Relaxed structures: amorphous SiO2/HfO2 with an oxide layer of 75% Gd and 25% La

Each slab has the added oxide between SiO2 below and HfO2 above. Learned potentials melted, quenched and relaxed it. DFT then relaxed only its middle, for up to 12 steps.

A slab (Gd6Hf24La2O108Si24), relaxed in r2SCAN:
164
Lattice="10.5 0 0 0 10.5 0 0 0 29" pbc="T T F"
O 0.8 4.905 5.144
O 2.121 7.28 5.128
O 3.674 9.359 5.433
O 4.831 1.484 5.538
O 0.813 2.128 5.49
O 10.127 7.461 5.499
O 3.021 3.514 5.605
Si 0.868 6.426 5.712
O 6.137 9.443 5.769
Si 1.425 3.586 5.893
O 0.05 10.174 5.902
Si 4.831 10.38 6.012
Si 3.241 7.932 6.1
Si 4.372 2.923 6.293
O 5.405 4.219 6.278
O 4.287 6.705 6.285
O 6.742 6.724 6.521
Si 9.913 8.779 6.453
Si 0.687 0.964 6.639
O 8.355 8.876 6.683
Si 6.857 8.357 6.765
Si 5.452 5.758 6.891
O 1.055 6.288 7.33
O 2.126 0.716 7.382
O 1.073 3.748 7.468
O 2.691 8.242 7.617
O 4.603 10.493 7.604
O 4.023 2.496 7.837
O 10.264 1.556 7.863
O 0.096 8.623 7.915
Si 3.498 0.993 8.234
Si 1.317 7.613 8.22
O 6.269 8.581 8.251
O 5.309 5.519 8.498
Si 0.381 2.865 8.622
O 9.697 3.526 9.523
O 8.154 7.332 9.599
O 1.38 2.219 9.734
Si 6.802 8.149 9.69
O 1.448 7.452 9.788
O 3.481 0.915 9.873
Si 5.332 5.787 10.079
O 5.519 7.374 10.375
O 6.625 5.058 10.715
O 6.921 9.424 10.697
O 3.992 5.247 10.779
Si 2.401 1.704 10.903
Si 9.214 3.308 11.071
Gd 9.398 6.717 11.212
O 7.684 2.81 11.263
Si 1.687 7.387 11.413
O 2.65 3.15 11.649
O 1.182 5.896 11.721
O 10.153 2.261 11.95
Si 6.67 3.939 11.917
O 9.429 4.668 11.866
O 9.033 10.391 11.863
Si 3.821 4.211 12.035
O 3.08 7.837 12.014
O 2.325 0.681 12.144
O 5.175 3.306 12.052
O 0.44 8.239 12.053
Si 7.759 9.418 12.12
La 4.544 9.655 12.215
O 8.294 7.973 12.667
Si 9.594 1.026 12.851
O 6.693 9.967 13.148
O 7.093 4.628 13.267
La 0.87 4.385 13.433
O 3.351 4.967 13.37
O 0.251 0.431 13.786
O 4.247 0.907 13.928
O 8.377 1.462 13.871
O 4.979 8.181 13.938
Gd 0.075 8.598 14.194
Gd 3.236 7.058 14.333
Hf 2.22 0.702 14.46
O 2.185 9.213 14.502
O 1.611 2.649 14.881
O 9.661 3.678 14.911
O 0.989 6.57 14.965
Gd 6.744 8.238 15.109
O 8.666 9.538 15.125
Si 8.005 0.514 15.153
Si 5.153 1.315 15.232
Gd 7.52 4.09 15.286
O 5.792 2.751 15.357
O 6.418 0.25 15.486
O 7.622 6.29 15.764
Hf 0.056 2.524 16.19
O 1.072 0.67 16.314
O 4.021 0.959 16.364
O 8.601 1.396 16.414
O 3.867 6.736 16.461
Gd 1.158 6.053 17.183
O 0.413 4.009 17.452
O 6.586 8.038 17.463
O 8.221 4.245 17.644
Hf 7.768 6.297 17.756
Si 4.359 6.112 17.867
O 9.694 6.831 17.875
O 5.812 5.327 17.977
O 2.793 9.717 18.031
O 3.085 5.068 18.107
O 9.788 9.716 18.092
O 6.31 0.095 18.233
Hf 1.074 0.326 18.259
Hf 4.313 0.708 18.311
Hf 8.264 0.712 18.43
O 10.14 1.817 18.476
O 4.884 2.521 18.832
O 2.467 1.724 18.863
O 4.415 7.313 19.032
O 1.266 7.355 19.12
Hf 9.61 3.693 19.186
Hf 6.357 8.773 19.32
O 7.842 2.337 19.427
Hf 6.338 3.794 19.422
Hf 9.824 8.239 19.442
Hf 2.885 3.606 19.492
O 7.912 7.462 19.546
Hf 2.813 8.469 19.579
O 1.013 4.358 19.937
O 4.53 9.835 19.949
O 8.063 4.838 20.003
O 1.054 9.748 20.02
O 8.065 9.902 19.968
O 4.563 4.62 20.098
O 2.799 3.419 21.591
O 6.296 3.421 21.593
O 9.798 3.415 21.595
O 2.799 8.667 21.607
O 6.297 8.668 21.607
O 9.797 8.664 21.605
O 2.799 0.693 21.794
O 6.301 0.693 21.797
O 9.799 0.688 21.799
O 2.798 5.945 21.792
O 6.304 5.945 21.797
O 9.801 5.943 21.793
Hf 1.049 4.83 22.077
Hf 4.55 4.833 22.077
Hf 8.051 4.831 22.08
Hf 1.05 10.079 22.09
Hf 4.549 10.08 22.09
Hf 8.048 10.078 22.092
Hf 2.8 2.169 23.176
Hf 6.3 2.169 23.177
Hf 9.8 2.164 23.179
Hf 2.8 7.412 23.186
Hf 6.301 7.414 23.188
Hf 9.801 7.411 23.186
O 1.052 3.459 23.548
O 4.546 3.461 23.548
O 8.045 3.458 23.55
O 1.05 1.021 23.609
O 4.55 1.022 23.607
O 8.05 1.02 23.612
O 1.049 6.265 23.608
O 4.549 6.266 23.606
O 8.055 6.265 23.61
O 1.05 8.706 23.562
O 4.548 8.706 23.562
O 8.045 8.705 23.564

A slab (Gd6Hf24La2O108Si24), relaxed in r2SCAN:
164
Lattice="10.5 0 0 0 10.5 0 0 0 29" pbc="T T F"
O 8.537 1.519 5.079
O 7.627 9.33 5.115
O 7.318 6.586 5.181
O 9.685 7.836 5.311
O 0.241 3.421 5.422
O 8.149 4.062 5.354
O 1.026 5.926 5.585
Si 9.214 2.897 5.738
O 5.529 4.662 5.726
Si 8.112 7.9 5.745
Si 7.677 0.293 5.81
Si 7.079 5.138 5.915
O 2.837 4.144 5.973
O 6.146 0.677 6.243
Si 1.261 4.443 6.223
Si 0.442 7.311 6.164
O 1.574 8.473 6.43
Si 4.309 4.074 6.652
O 4.557 2.524 6.964
O 8.451 0.153 7.227
O 9.367 2.627 7.336
O 7.882 7.853 7.366
O 7.405 5.312 7.507
Si 5.653 1.527 7.562
O 10.353 6.924 7.615
O 3.285 7.091 7.727
O 0.984 4.418 7.843
Si 2.449 8.462 7.813
Si 8.473 1.536 8.096
O 4.376 4.827 8.086
O 7.002 2.208 8.166
O 3.362 9.729 8.161
Si 7.291 6.694 8.355
O 5.745 7.101 8.504
Si 4.351 6.326 8.662
O 5.33 0.564 8.79
O 1.494 8.303 9.104
Si 0.361 7.147 9.155
Si 1.044 4.258 9.418
Si 4.071 10.375 9.475
O 8.964 1.411 9.629
O 2.43 3.547 9.755
O 7.622 6.131 9.839
O 0.986 5.817 9.892
O 9.757 7.755 10.12
O 3.353 1.068 10.32
O 10.382 3.517 10.278
O 3.996 6.498 10.266
O 4.496 9.168 10.455
Si 3.442 2.701 10.722
O 4.885 3.38 10.684
Si 9.253 2.476 10.822
Gd 6.472 4.86 11.264
Si 4.379 7.769 11.27
O 8.018 3.263 11.514
Si 9.823 7.947 11.718
O 5.832 7.282 11.838
O 10.465 9.428 12.016
O 9.83 1.591 12.054
O 2.694 2.734 12.168
O 8.299 8.162 12.176
O 0.047 6.756 12.532
O 3.406 8.028 12.504
Si 10.085 0.225 12.888
Si 7.071 7.444 12.907
Gd 1.667 4.809 12.967
O 7.445 5.932 13.3
O 3.902 5.555 13.486
O 5.57 3.42 13.566
O 8.68 0.029 13.739
O 0.861 0.566 13.815
La 3.241 0.988 13.773
La 7.722 2.637 14.027
O 6.696 8.56 14.041
O 0.06 4.21 14.34
Si 4.365 4.221 14.286
O 6.314 0.726 14.408
Hf 3.204 7.497 14.459
O 2.958 3.394 14.551
Si 7.33 9.976 14.608
O 1.683 6.327 14.719
Gd 9.978 6.435 14.752
O 2.416 9.277 14.79
O 4.832 4.574 15.815
O 10.129 8.51 15.809
Hf 0.857 10.148 15.778
O 10.182 1.364 15.949
O 2.503 1.113 16.023
Gd 1.147 3.053 15.991
O 7.421 3.672 16.126
O 4.317 7.741 16.056
O 7.792 9.715 16.121
O 8.815 6.232 16.649
Si 6.102 4.255 16.775
Hf 8.555 8.243 17.311
O 2.654 3.41 17.803
O 5.895 5.544 17.761
O 6.652 7.827 17.842
O 0.579 10.193 17.804
Gd 3.887 1.241 17.902
O 5.425 3.126 17.863
O 0.763 6.119 17.883
Hf 4.619 8.343 17.868
O 5.521 10.216 17.89
Gd 9.409 1.155 18.021
O 10.434 3.303 17.991
Hf 9.518 5.207 18.263
Hf 3.954 4.819 18.502
O 3.1 9.562 18.513
O 3.443 6.757 18.638
O 8.449 9.652 18.778
O 8.689 6.934 19.112
O 7.671 1.526 19.237
O 7.828 4.511 19.237
Hf 6.805 6.49 19.443
Hf 1.378 3.112 19.548
Hf 6.667 10.203 19.508
O 2.554 1.458 19.574
Hf 1.578 6.522 19.598
Hf 1.496 10.158 19.565
Hf 6.545 3.028 19.661
O 0.122 1.339 20.009
O 2.65 4.713 19.973
O 0.728 8.312 20.034
O 5.621 8.297 20.001
O 5.336 1.342 20.065
O 5.337 4.806 20.065
O 0.136 4.918 20.079
O 1.385 3.071 21.704
O 6.632 3.076 21.683
O 1.383 6.576 21.706
O 6.63 6.58 21.685
O 1.384 10.078 21.705
O 6.63 10.087 21.681
O 4.103 3.078 21.887
O 9.357 3.073 21.891
O 4.101 6.58 21.883
O 9.358 6.577 21.894
O 4.101 10.079 21.885
O 9.357 10.076 21.889
Hf 5.22 1.329 22.166
Hf 10.475 1.325 22.186
Hf 5.219 4.83 22.166
Hf 10.472 4.825 22.188
Hf 5.218 8.331 22.164
Hf 10.473 8.328 22.188
Hf 2.639 3.076 23.285
Hf 7.88 3.074 23.272
Hf 2.639 6.577 23.286
Hf 7.88 6.578 23.273
Hf 2.639 10.077 23.286
Hf 7.881 10.078 23.27
O 6.588 1.334 23.642
O 6.587 4.831 23.64
O 6.588 8.336 23.635
O 1.344 1.329 23.663
O 3.788 1.326 23.703
O 9.03 1.324 23.704
O 1.342 4.827 23.663
O 3.787 4.829 23.701
O 9.026 4.824 23.704
O 1.344 8.329 23.663
O 3.788 8.327 23.702
O 9.028 8.328 23.706

A slab (Gd6Hf24La2O108Si24), relaxed in r2SCAN:
164
Lattice="10.5 0 0 0 10.5 0 0 0 29" pbc="T T F"
O 0.289 7.352 5.231
O 8.168 8.371 5.229
O 7.539 0.433 5.389
O 8.546 5.795 5.439
O 2.95 8.216 5.436
O 5.524 9.154 5.361
O 7.878 3.098 5.765
Si 9.219 7.242 5.764
Si 7.068 9.426 5.831
O 3.415 0.221 6.091
O 10.325 4.081 6.136
Si 4.06 9.236 6.09
O 9.895 1.526 6.158
Si 1.636 7.568 6.157
Si 8.265 1.59 6.266
O 1.94 2.366 6.284
Si 8.732 4.411 6.257
Si 0.412 2.685 6.701
O 2.099 6.208 6.93
Si 2.875 1.327 7.135
O 1.203 8.597 7.347
O 9.375 7.399 7.381
O 7.112 9.356 7.463
O 4.313 8.902 7.642
O 7.849 1.303 7.845
O 4.19 2.051 7.781
O 8.316 4.594 7.801
Si 10.303 8.498 8.145
O 9.588 9.929 8.095
O 1.874 0.763 8.325
O 0.317 2.795 8.33
O 5.764 4.244 8.33
O 3.12 4.274 8.355
Si 2.657 5.803 8.405
Si 8.041 10.284 8.431
Si 4.426 3.384 8.684
O 3.954 6.67 8.861
Si 7.225 4.471 8.981
Si 4.098 8.274 9.103
Si 0.939 1.666 9.352
O 1.591 6.1 9.574
O 0.04 8.178 9.713
O 2.661 8.56 9.84
O 7.493 3.134 9.874
O 7.172 5.731 9.993
O 7.893 10.353 10.04
O 10.32 0.819 10.133
O 5.301 8.647 10.114
O 4.52 2.987 10.24
Si 1.425 7.574 10.293
O 1.789 2.313 10.568
O 4.638 0.392 11.081
Si 9.065 0.433 11.067
Si 4.695 1.946 11.469
Si 7.53 2.993 11.474
Si 7.481 5.924 11.616
Si 5.16 9.416 11.592
O 8.555 1.801 11.838
O 8.676 6.92 11.861
O 1.433 7.342 11.863
O 6.147 2.34 12.111
O 7.918 4.404 12.095
Si 1.979 2.6 12.168
La 3.762 6.236 12.168
O 9.323 9.988 12.302
O 6.142 6.347 12.443
O 3.543 2.258 12.535
O 1.822 4.171 12.457
O 4.213 8.451 12.459
O 6.426 9.701 12.588
Gd 10.061 8.085 12.945
O 1.079 1.605 13.103
Gd 7.329 0.885 13.949
Gd 6.396 8.071 14.209
O 3.233 6.07 14.275
O 7.47 3.218 14.499
Gd 1.323 4.929 14.464
Si 0.575 1.411 14.672
O 9.41 1.433 14.745
O 0.92 7.506 14.712
O 8.618 7.673 14.71
O 9.65 5.111 15.114
O 5.607 1.751 15.285
O 0.787 2.928 15.325
O 4.542 8.427 15.347
O 1.163 0.211 15.524
O 7.017 9.839 15.49
Si 6.278 3.177 15.657
Hf 9.198 3.308 15.701
Hf 2.855 7.473 15.761
O 5.204 4.319 16.021
Hf 9.951 7.06 16.014
O 1.347 5.893 16.533
La 4.633 10.412 16.732
O 7.472 3.359 16.861
O 2.508 8.949 17.115
O 10.023 8.703 17.204
O 3.598 6.626 17.383
Gd 8.156 10.147 17.491
O 9.903 1.007 17.664
O 2.695 1.075 17.716
O 9.831 3.732 17.682
Hf 1.083 10.293 17.673
O 6.405 0.929 17.797
Hf 4.725 5.076 17.849
O 6.546 6.226 17.765
O 9.59 6.186 17.888
O 2.996 4.006 18.265
Hf 1.03 4.873 18.262
Hf 7.968 4.808 18.399
O 5.062 8.836 18.733
O 5.944 3.878 18.859
O 8.077 8.602 19.073
Gd 3.039 7.887 19.193
Hf 2.741 2.216 19.338
Hf 9.857 2.177 19.343
Hf 9.879 7.689 19.304
O 0.952 8.9 19.27
Hf 6.486 2.049 19.405
Hf 6.366 7.51 19.355
O 0.99 3.396 19.611
O 1.12 0.931 19.747
O 8.232 3.358 19.683
O 1.08 6.256 19.675
O 8.204 0.874 19.809
O 4.573 1.364 19.822
O 4.696 6.246 19.772
O 8.097 6.166 19.902
O 2.881 2.146 21.462
O 6.378 2.143 21.46
O 9.881 2.141 21.46
O 2.874 7.394 21.456
O 6.38 7.392 21.458
O 9.883 7.391 21.458
O 9.88 4.863 21.647
O 6.38 10.116 21.65
O 9.88 10.116 21.649
O 2.879 4.868 21.651
O 6.381 4.866 21.651
O 2.881 10.12 21.652
Hf 1.131 0.736 21.943
Hf 4.631 0.737 21.944
Hf 8.131 0.734 21.942
Hf 1.129 5.986 21.94
Hf 4.63 5.984 21.939
Hf 8.132 5.983 21.94
Hf 2.879 3.401 23.044
Hf 6.38 3.399 23.043
Hf 9.88 3.399 23.042
Hf 2.878 8.649 23.04
Hf 6.379 8.649 23.04
Hf 9.88 8.648 23.041
O 1.13 2.108 23.415
O 4.631 2.109 23.416
O 8.13 2.107 23.412
O 1.129 7.357 23.414
O 4.626 7.359 23.407
O 8.132 7.357 23.41
O 8.132 4.55 23.47
O 1.128 4.55 23.469
O 4.629 4.551 23.469
O 1.129 9.799 23.47
O 4.63 9.799 23.469
O 8.129 9.798 23.469

A slab (Gd6Hf24La2O108Si24), relaxed in r2SCAN:
164
Lattice="10.5 0 0 0 10.5 0 0 0 30" pbc="T T F"
O 8.62 4.161 5.491
O 0.747 5.16 5.649
O 5.714 4.137 5.683
O 2.702 7.331 5.776
O 5.277 7.773 5.963
O 3.892 2.138 6.111
O 7.341 6.293 6.1
Si 7.195 4.681 6.161
Si 10.064 4.243 6.31
O 3.81 9.864 6.288
O 3.202 4.806 6.399
Si 2.022 5.938 6.365
Si 4.367 3.67 6.533
Si 3.845 8.242 6.53
O 0.061 2.708 6.66
O 7.486 8.92 6.749
Si 6.628 7.547 6.816
O 9.301 0.423 6.929
Si 3.911 0.792 7.069
Si 8.727 9.537 7.58
O 7.202 4.192 7.699
O 1.394 6.51 7.748
O 9.757 8.275 7.662
Si 9.943 1.676 7.784
O 9.688 4.899 7.762
O 2.667 0.768 8.079
O 5.21 1.019 8.065
O 4.679 3.568 8.123
O 3.847 7.892 8.134
O 6.277 7.185 8.383
Si 0.535 7.675 8.469
Si 8.517 4.153 8.619
O 8.979 2.593 8.735
O 1.433 8.998 8.712
O 0.371 0.977 8.915
O 8.257 10.079 9.03
Si 1.675 0.043 9.116
Si 5.148 2.332 9.051
Si 4.896 7.31 9.241
O 6.542 2.739 9.791
O 3.993 5.994 9.75
O 8.89 4.985 9.96
O 0.061 7.093 9.956
O 4.055 2.2 10.225
O 1.346 4.926 10.214
Si 10.335 5.532 10.532
O 2.233 0.079 10.62
O 4.978 8.169 10.552
Si 8.325 10.054 10.71
Si 2.805 5.525 10.79
O 7.778 0.995 11.243
Si 7.12 2.447 11.312
O 9.751 9.603 11.279
O 7.168 9.1 11.372
O 3.487 4.307 11.633
O 4.775 10.454 11.617
Si 4.189 2.872 11.709
Si 5.609 9.047 11.755
Si 3.218 0.327 11.901
O 8.261 3.404 11.86
O 2.389 6.653 11.882
O 10.03 5.448 12.138
Gd 0.928 8.434 12.13
O 5.739 2.721 12.204
O 3.28 1.828 12.588
O 7.427 5.777 12.672
Si 8.609 4.715 12.799
O 2.503 9.83 12.929
O 5.253 8.426 13.193
Gd 5.757 6.31 13.927
O 4.401 4.667 14.167
O 1.159 7.863 14.222
O 8.896 4.133 14.267
Gd 2.377 5.71 14.257
Gd 3.472 9.126 14.797
O 1.965 3.655 14.994
Gd 4.094 2.79 15.29
O 3.948 7.064 15.339
O 7.141 5.873 15.587
O 3.635 0.651 15.739
O 7.663 8.546 15.89
Gd 7.992 3.866 16.223
O 7.003 0.585 16.297
O 1.62 5.903 16.405
La 0.344 8.155 16.383
Si 7.479 7.075 16.599
O 5.927 2.891 16.766
Hf 1.288 3.79 16.847
O 2.391 9.139 16.77
Si 7.881 9.877 16.839
O 9.48 10.14 17.012
O 9.87 4.287 17.181
O 8.961 6.807 17.197
O 3.097 2.773 17.259
O 0.766 1.818 17.444
Hf 2.726 0.728 17.538
O 6.217 7.112 17.604
La 3.406 6.719 17.682
Hf 6.218 1.432 18.032
O 7.389 9.732 18.411
O 8.181 1.941 18.49
O 4.496 0.261 18.558
Hf 10.008 0.894 18.693
O 7.879 4.705 18.707
O 1.238 4.706 18.757
Hf 9.857 5.757 18.786
O 1.255 10.306 18.808
O 4.732 5.177 18.9
O 0.558 7.438 18.916
Hf 6.497 6.17 19.382
O 3.147 8.124 19.536
O 6.091 2.539 19.781
O 8.364 7.097 19.755
O 2.885 2.476 19.949
O 10.045 2.322 20.139
Hf 1.32 8.875 20.145
Hf 8.053 3.336 20.151
O 5.929 7.876 20.234
Hf 4.543 9.433 20.248
Hf 1.272 3.537 20.349
Hf 4.429 3.733 20.268
Hf 7.828 8.938 20.266
O 9.706 9.889 20.391
O 9.768 4.824 20.638
O 6.347 10.296 20.807
O 6.393 4.79 20.857
O 2.797 4.869 20.872
O 2.796 10.174 20.88
O 1.05 3.693 22.392
O 4.548 3.698 22.389
O 8.056 3.693 22.391
O 1.053 8.942 22.399
O 4.552 8.947 22.397
O 8.061 8.941 22.4
O 1.048 0.97 22.595
O 4.55 0.972 22.589
O 8.053 0.968 22.593
O 1.051 6.221 22.592
O 4.553 6.225 22.584
O 8.053 6.221 22.589
Hf 2.802 5.11 22.873
Hf 6.301 5.111 22.872
Hf 9.802 5.108 22.877
Hf 2.799 10.358 22.882
Hf 6.3 10.359 22.881
Hf 9.802 10.356 22.886
Hf 1.049 2.447 23.979
Hf 4.549 2.448 23.973
Hf 8.051 2.445 23.977
Hf 1.052 7.693 23.984
Hf 4.554 7.694 23.979
Hf 8.055 7.692 23.983
O 2.799 3.743 24.348
O 6.298 3.742 24.343
O 2.8 1.302 24.404
O 6.298 1.302 24.402
O 9.799 1.3 24.407
O 9.8 3.741 24.353
O 2.806 6.548 24.401
O 6.302 6.548 24.4
O 9.801 6.546 24.405
O 2.801 8.99 24.355
O 6.303 8.99 24.353
O 9.805 8.989 24.362

A slab (Gd6Hf24La2O108Si24), relaxed in r2SCAN:
164
Lattice="10.5 0 0 0 10.5 0 0 0 29" pbc="T T F"
O 6.755 5.609 5.146
O 3.919 6.022 5.136
O 9.316 6.219 5.153
O 10.026 8.776 5.152
O 8.464 3.611 5.32
O 1.366 6.71 5.319
O 8.96 0.891 5.535
Si 8.218 5.173 5.719
Si 10.4 7.28 5.72
O 2.693 2.35 5.833
Si 5.292 5.45 5.819
O 5.055 3.831 5.887
O 0.951 0.298 6
Si 9.948 10.167 6.003
Si 8.991 2.382 6.239
Si 2.692 6.386 6.17
O 4.995 1.237 6.527
Si 4.161 2.634 6.505
O 0.071 2.704 6.512
Si 1.38 1.749 6.598
O 3.12 7.67 7.064
O 5.299 9.043 7.138
O 5.401 6.365 7.186
O 2.547 5.173 7.263
O 8.339 5.241 7.338
O 10.437 7.407 7.351
O 9.418 9.768 7.501
O 8.08 2.36 7.593
Si 5.199 0.071 7.653
Si 4.609 7.704 7.721
O 3.86 3.095 8.027
O 1.715 1.569 8.162
O 6.625 0.3 8.361
Si 9.597 8.398 8.351
O 3.906 0.121 8.632
Si 3.162 4.442 8.591
O 8.208 7.57 8.62
Si 8.342 5.941 8.779
Si 7.58 1.52 8.872
Si 2.597 0.797 9.344
O 4.607 7.83 9.327
O 4.132 5.381 9.459
O 1.935 4.106 9.613
O 6.798 2.699 9.698
O 8.836 1.075 9.809
O 10.173 8.422 9.801
O 8.383 4.961 9.965
O 1.829 10.154 10.121
Si 3.928 6.743 10.336
O 3.01 1.939 10.445
Si 7.489 3.731 10.736
Si 1.943 3.087 10.915
O 2.483 7.122 10.902
O 0.469 2.349 10.963
Si 9.52 1.705 11.177
O 6.375 4.579 11.423
Gd 1.018 8.71 11.416
O 8.536 2.928 11.628
O 4.815 6.616 11.679
O 9.455 0.529 12.298
O 2.329 3.825 12.297
Si 6.093 5.805 12.446
O 7.133 7 12.571
O 0.348 7.07 13.255
La 2.902 6.224 13.432
Gd 6.008 8.675 13.424
O 2.203 0.955 13.481
O 2.098 8.88 13.529
O 5.385 5.119 13.683
O 7.209 0.17 13.903
Si 8.833 0.521 13.853
O 8.768 4.998 13.916
Si 9.923 6.043 14.172
Si 2.792 10.209 14.233
O 4.373 7.564 14.297
Gd 2.704 2.842 14.354
O 4.42 10.191 14.448
O 9.617 9.729 14.522
O 9.031 1.908 14.584
O 0.583 5.105 14.922
O 4.807 2.392 14.975
Hf 0.749 8.391 15.14
O 3.3 4.812 15.335
O 9.526 7.178 15.321
O 6.622 8.37 15.444
Hf 6.018 0.946 15.626
Gd 5.502 4.441 15.748
O 2.145 9.922 15.769
La 9.151 3.702 15.93
O 2.042 7.111 15.938
Hf 8.412 8.822 16.071
O 1.451 3.061 16.197
Gd 4.178 8.529 16.288
Hf 1.812 5.165 16.607
O 7.723 0.07 16.709
O 7.425 5.294 16.692
O 6.568 2.651 16.88
O 10.459 8.856 17.036
O 5.149 10.48 17.042
O 0.082 4.688 17.715
O 4.952 5.475 17.669
O 0.021 1.173 17.752
O 7.994 8.083 17.885
O 5.487 8.038 18.015
Hf 1.385 10.036 18.02
Hf 1.419 2.577 18.177
Hf 6.763 6.397 18.175
O 2.897 8.765 18.243
O 2.695 4.182 18.252
O 2.552 1.081 18.452
Si 6.779 2.747 18.523
Hf 6.597 9.822 18.467
O 8.29 3.368 18.797
O 6.964 1.236 19.016
Gd 9.175 1.131 19.482
O 5.679 3.42 19.498
Hf 9.718 4.778 19.527
Hf 4.147 4.897 19.457
O 8.299 6.218 19.48
Hf 9.451 8.074 19.524
Hf 4.157 8.03 19.614
O 3.026 6.438 19.776
O 8.226 9.637 19.758
O 0.382 9.654 19.763
O 0.319 2.973 19.925
O 5.611 6.394 19.991
O 0.235 6.471 19.987
O 5.417 9.662 20.031
O 4.376 1.123 21.631
O 9.627 1.128 21.629
O 4.38 4.624 21.632
O 9.63 4.629 21.63
O 4.382 8.129 21.634
O 9.633 8.121 21.632
O 1.651 1.123 21.825
O 6.901 1.124 21.828
O 1.655 4.624 21.827
O 6.905 4.625 21.826
O 1.66 8.123 21.825
O 6.907 8.122 21.827
Hf 0.537 2.874 22.112
Hf 5.787 2.875 22.115
Hf 0.539 6.374 22.116
Hf 5.791 6.373 22.116
Hf 0.54 9.872 22.112
Hf 5.788 9.872 22.116
Hf 3.122 1.122 23.214
Hf 8.372 1.124 23.213
Hf 3.123 4.621 23.215
Hf 8.374 4.624 23.215
Hf 3.126 8.122 23.217
Hf 8.376 8.123 23.215
O 1.974 2.871 23.641
O 4.414 2.873 23.584
O 7.224 2.875 23.642
O 9.664 2.876 23.581
O 1.976 6.374 23.645
O 4.417 6.371 23.585
O 7.227 6.373 23.644
O 9.668 6.373 23.587
O 1.975 9.871 23.641
O 4.417 9.874 23.589
O 7.226 9.872 23.642
O 9.666 9.876 23.58

A slab (Gd6Hf24La2O108Si24), relaxed in r2SCAN:
164
Lattice="10.5 0 0 0 10.5 0 0 0 29" pbc="T T F"
O 9.346 1.275 5.141
O 10.116 6.56 5.126
O 10.09 9.16 5.057
O 9.196 4.045 5.272
O 2.081 8.043 5.366
Si 0.441 7.893 5.638
O 7.469 5.895 5.807
Si 9.2 10.285 5.832
Si 9.087 5.543 5.918
O 7.614 9.796 5.929
O 4.703 9.292 5.956
O 5.853 1.203 6.123
Si 9.341 2.633 6.061
O 4.55 5.86 6.113
Si 3.198 8.731 6.438
Si 6.062 10.117 6.468
O 5.995 3.833 6.584
Si 6.083 5.442 6.58
O 8.076 2.392 7.041
O 0.166 2.857 6.964
O 2.293 9.936 7.032
Si 6.465 2.39 7.066
O 10.027 10.475 7.238
Si 3.392 6.002 7.314
O 0.282 7.858 7.279
O 1.754 5.787 7.381
O 9.614 5.577 7.494
O 3.493 7.612 7.591
Si 1.002 10.329 7.932
O 6.267 6.156 8.023
Si 0.398 6.431 8.09
O 6.15 9.936 8.084
O 3.85 4.76 8.284
O 1.461 1.271 8.513
Si 0.568 2.601 8.506
O 6.029 2.026 8.584
O 1.419 3.861 9.084
Si 6.417 0.553 9.216
O 1.059 9.387 9.26
Si 6.263 6.566 9.544
O 5.826 8.112 9.516
O 7.967 0.501 9.637
O 9.871 2.305 9.59
Si 2.838 4.515 9.591
O 0.161 6.606 9.67
O 2.714 6.123 10.146
O 7.665 6.443 10.322
Si 9.129 1.19 10.538
O 5.576 0.036 10.551
O 5.214 5.888 10.588
O 3.396 3.693 10.804
Si 1.02 9.7 10.837
Si 5.587 8.925 10.875
O 10.136 0.024 11.088
Si 3.88 6.598 11.19
Si 0.22 6.753 11.313
O 2.233 0.107 11.404
O 4.177 8.248 11.405
O 1.132 8.198 11.585
O 8.477 1.905 11.826
Si 7.753 7.164 11.799
O 6.88 8.577 11.813
O 9.329 7.364 11.955
O 0.603 5.4 12.091
Si 2.82 0.919 12.723
O 4.205 1.788 12.661
O 3.504 6.209 12.706
Gd 6.428 2.162 12.89
O 7.049 6.301 12.944
Gd 3.222 3.905 12.953
O 1.716 2.065 13.16
La 10.034 3.341 13.26
O 7.826 3.879 13.498
O 5.369 4.169 13.519
Gd 2.571 8.061 13.661
O 3.215 10.191 13.714
Si 6.75 5.012 13.895
O 6.534 0.98 14.667
O 1.068 7.208 14.84
O 2.674 4.578 15.146
O 9.101 2.068 15.216
O 10.16 4.438 15.356
O 6.588 5.506 15.397
O 3.813 8.045 15.547
O 10.027 10.147 15.605
Gd 4.591 10.322 15.574
Hf 8.072 0.382 15.873
Gd 4.519 5.915 15.91
Hf 1.136 5.679 15.988
O 2.357 0.317 16.103
O 6.59 9.319 16.057
Si 0.795 0.187 16.445
Hf 9.556 3.165 16.841
O 0.497 1.645 17.181
La 2.752 2.994 17.295
O 4.83 1.692 17.447
O 7.804 1.703 17.417
O 2.757 5.836 17.411
O 4.78 4.311 17.625
O 0.582 7.019 17.572
O 0.664 4.277 17.653
O 8.036 4.208 17.754
O 4.548 9.641 17.78
O 0.808 9.68 17.809
O 8.291 9.762 17.787
Gd 2.776 8.209 17.862
Hf 6.376 8.574 17.881
Hf 6.294 3.069 18.116
O 5.063 7.036 18.055
O 7.879 7.193 18.194
Hf 9.67 8.241 18.334
O 2.678 1.591 19.14
Hf 4.428 0.502 19.247
Hf 4.213 5.594 19.248
Hf 8.225 5.501 19.343
Hf 1.033 5.612 19.256
Hf 0.948 0.581 19.393
Hf 8.075 0.603 19.351
O 9.744 1.618 19.45
O 6.284 1.717 19.589
O 2.705 4.287 19.692
O 6.283 4.562 19.698
O 9.839 6.846 19.717
O 2.676 6.883 19.654
O 6.345 9.592 19.671
O 9.794 4.388 19.822
O 9.777 9.593 19.833
O 2.768 9.683 19.754
O 1.008 0.271 21.401
O 4.519 0.265 21.406
O 8.019 0.27 21.403
O 1.003 5.518 21.398
O 4.519 5.515 21.4
O 8.007 5.521 21.401
O 1.008 2.995 21.592
O 4.511 2.989 21.59
O 8.009 2.994 21.594
O 1.014 8.245 21.588
O 4.516 8.242 21.593
O 8.014 8.243 21.599
Hf 2.76 4.108 21.88
Hf 6.26 4.112 21.884
Hf 9.757 4.113 21.882
Hf 2.764 9.361 21.885
Hf 6.267 9.361 21.887
Hf 9.764 9.365 21.885
Hf 1.009 1.528 22.983
Hf 4.512 1.527 22.985
Hf 8.011 1.527 22.985
Hf 1.01 6.778 22.979
Hf 4.513 6.775 22.982
Hf 8.013 6.775 22.986
O 2.761 5.485 23.344
O 2.761 0.236 23.352
O 6.268 0.237 23.356
O 9.764 0.237 23.359
O 2.76 2.677 23.41
O 6.257 2.678 23.414
O 9.759 2.679 23.412
O 6.262 5.485 23.358
O 9.758 5.487 23.354
O 2.761 7.925 23.41
O 6.261 7.927 23.415
O 9.767 7.928 23.412
